Relaxed surfaces of VTcMo2U8 (Imm2)

Miller indices refer to the conventional cell with roughly a = 4.7 Å, b = 8.2 Å, c = 10.7 Å. A slab's termination, or an adsorbate's site, needn't be the most stable one. Unless it was free, the lattice is the bulk crystal's, which may come from another functional.

A (001) slab (8 Mo, 4 Tc, 32 U and 4 V atoms), relaxed in r2SCAN+rVV10 with the first 20 atoms held:
48
Lattice="8.2144 0 0 0 9.4789 0 0 0 26.171" pbc="T T F"
U 1.352 2.37 11.742
U 6.863 2.37 11.742
U 1.352 7.109 11.742
U 6.863 7.109 11.742
U 2.721 0 11.755
U 5.493 0 11.755
U 2.721 4.739 11.755
U 5.493 4.739 11.755
Tc 0 0 12.966
Tc 0 4.739 12.966
Mo 4.107 2.37 13.085
Mo 4.107 7.109 13.085
U 2.752 0 14.464
U 5.463 0 14.464
U 1.384 2.37 14.461
U 6.831 2.37 14.461
U 2.752 4.739 14.464
U 5.463 4.739 14.464
U 1.384 7.109 14.461
U 6.831 7.109 14.461
Mo 0 0 8.094
U 2.711 0 9.145
U 5.503 0 9.145
U 1.301 2.384 9.08
U 6.913 2.384 9.08
U 1.301 7.095 9.08
U 6.913 7.095 9.08
U 2.562 4.739 9.178
U 5.652 4.739 9.178
Mo 4.107 2.393 10.216
V 0 4.739 10.202
Mo 4.107 7.086 10.216
V 0 0 10.509
Mo 0 0 15.586
V 4.107 2.379 15.688
V 4.107 7.1 15.688
Mo 0 4.739 15.885
U 2.661 4.739 17.128
U 5.554 4.739 17.128
U 2.744 0 17.182
U 5.47 0 17.182
U 1.364 2.371 17.163
U 6.851 2.371 17.163
U 1.364 7.108 17.163
U 6.851 7.108 17.163
Tc 4.107 2.373 18.016
Tc 4.107 7.105 18.016
Mo 0 0 18.135

A (001) slab (4 Mo, 2 Tc, 16 U and 2 V atoms), relaxed in r2SCAN+rVV10 with the first 12 atoms held:
24
Lattice="4.7394 0 0 0 8.2144 0 0 0 24.7952" pbc="T T F"
U 2.37 1.352 10.366
U 0 2.721 10.379
U 0 5.493 10.379
U 2.37 6.863 10.366
Tc 0 0 11.59
Mo 2.37 4.107 11.71
U 2.37 1.384 13.085
U 0 2.752 13.088
U 0 5.463 13.088
U 2.37 6.831 13.085
Mo 0 0 14.325
V 2.37 4.107 14.36
U 2.37 1.295 7.759
U 0 2.605 7.806
U 0 5.61 7.806
U 2.37 6.919 7.759
V 0 0 8.845
Mo 2.37 4.107 8.821
U 2.37 1.371 15.847
U 0 2.739 15.804
U 0 5.475 15.804
U 2.37 6.843 15.847
Tc 2.37 4.107 16.704
Mo 0 0 16.842

A (011) slab (4 Mo, 2 Tc, 16 U and 2 V atoms), relaxed in r2SCAN+rVV10 with the first 9 atoms held:
24
Lattice="4.7394 0 0 2.3697 6.765 0 0 0 27.3787" pbc="T T F"
U 2.37 6.653 11.533
U 4.739 5.821 12.619
Tc 2.37 3.793 12.81
U 4.739 1.999 13.141
U 2.37 1.178 14.237
Mo 2.37 5.966 14.471
U 4.739 4.141 14.817
U 2.37 3.312 15.906
Mo 4.739 1.394 16.146
U 2.37 5.967 7.896
Mo 4.739 4.324 8.059
U 2.37 2.417 8.298
U 4.739 1.459 9.153
Mo 4.739 6.516 9.618
U 2.37 4.394 9.944
U 4.739 3.646 11.029
V 2.37 1.744 11.224
U 4.739 6.302 16.393
U 2.37 5.495 17.41
V 4.739 3.48 17.721
U 2.37 1.836 18.333
Tc 4.739 5.762 19.041
U 4.739 1.163 19.288
U 2.37 4.052 19.509

A (013) slab (8 Mo, 4 Tc, 32 U and 4 V atoms), relaxed in r2SCAN+rVV10 with the first 18 atoms held:
48
Lattice="4.7394 0 0 2.3697 13.4432 0 0 0 28.2867" pbc="T T F"
U 4.739 7.323 11.809
U 2.37 6.063 12.345
Mo 2.37 9.125 12.474
U 2.37 12.172 12.646
Mo 2.37 0.492 13.229
U 4.739 10.919 13.195
U 2.37 3.584 13.426
U 4.739 2.335 13.985
Tc 4.739 5.313 14.007
U 4.739 8.434 14.279
U 2.37 7.179 14.824
V 2.37 10.185 14.903
U 2.37 13.237 15.094
U 4.739 11.977 15.63
Mo 2.37 1.596 15.759
U 2.37 4.643 15.931
U 4.739 3.389 16.48
Mo 4.739 6.406 16.514
U 2.37 10.187 7.822
U 4.739 9.049 8.29
V 4.739 11.991 8.49
U 2.37 1.392 8.602
U 4.739 0.116 9
Mo 4.739 3.385 9.3
U 4.739 6.252 9.403
Mo 2.37 8.011 9.847
U 2.37 4.996 9.895
U 2.37 11.174 10.164
U 4.739 9.841 10.715
Tc 4.739 12.88 10.836
U 2.37 2.521 10.926
U 4.739 1.255 11.482
V 4.739 4.296 11.707
U 4.739 9.515 16.762
Tc 2.37 11.216 17.242
U 2.37 8.252 17.355
U 4.739 0.905 17.584
V 2.37 2.632 18.095
U 4.739 13.071 18.145
U 2.37 5.73 18.48
U 4.739 4.473 18.968
Mo 4.739 7.353 19.013
U 4.739 10.599 19.304
U 2.37 9.364 19.678
Mo 2.37 12.183 19.763
U 4.739 1.97 20.008
Tc 2.37 3.539 20.292
U 2.37 0.726 20.431

A (012) slab (10 Mo, 5 Tc, 40 U and 5 V atoms), relaxed in r2SCAN+rVV10 with the first 21 atoms held:
60
Lattice="4.7394 0 0 0 19.6339 0 0 0 25.2108" pbc="T T F"
U 0 4.335 10.719
U 2.37 9.252 10.736
U 0 14.117 10.728
U 2.37 19.046 10.754
U 0 2.016 12.238
U 0 11.854 12.208
U 2.37 16.778 12.238
U 2.37 6.936 12.252
Mo 0 8.773 12.531
Tc 2.37 13.656 12.492
Mo 2.37 3.904 12.592
V 0 18.609 12.56
U 2.37 0.863 12.977
U 0 5.793 13.003
U 2.37 10.716 12.968
U 0 15.632 12.985
U 0 3.525 14.487
U 2.37 8.396 14.487
U 0 13.317 14.501
U 2.37 18.235 14.457
Tc 0 0.402 14.741
U 2.37 3.982 7.751
U 2.37 13.912 7.837
U 0 18.879 7.822
U 0 8.955 7.855
Tc 2.37 1.17 8.109
Mo 0 15.921 8.142
Mo 2.37 11.016 8.177
U 0 2.756 8.303
V 0 6.038 8.296
U 2.37 17.649 8.412
U 2.37 7.766 8.49
U 0 12.706 8.484
U 2.37 5.449 9.838
U 0 10.424 9.94
U 2.37 15.307 9.938
U 0 0.562 9.995
Mo 2.37 2.464 10.376
Tc 0 7.34 10.371
V 2.37 12.285 10.377
Mo 0 17.218 10.415
V 2.37 5.315 14.742
Mo 2.37 15.126 14.702
Mo 0 10.251 14.752
U 2.37 2.371 15.296
U 0 7.233 15.272
U 2.37 12.184 15.332
U 0 17.119 15.294
U 0 4.967 16.741
U 2.37 9.919 16.746
U 2.37 0.134 16.846
U 0 14.866 16.806
Tc 2.37 6.591 16.866
V 0 11.623 16.909
Mo 2.37 16.525 17.028
Mo 0 1.773 17.064
U 2.37 3.827 17.377
U 0 8.778 17.368
U 2.37 13.709 17.406
U 0 18.612 17.406
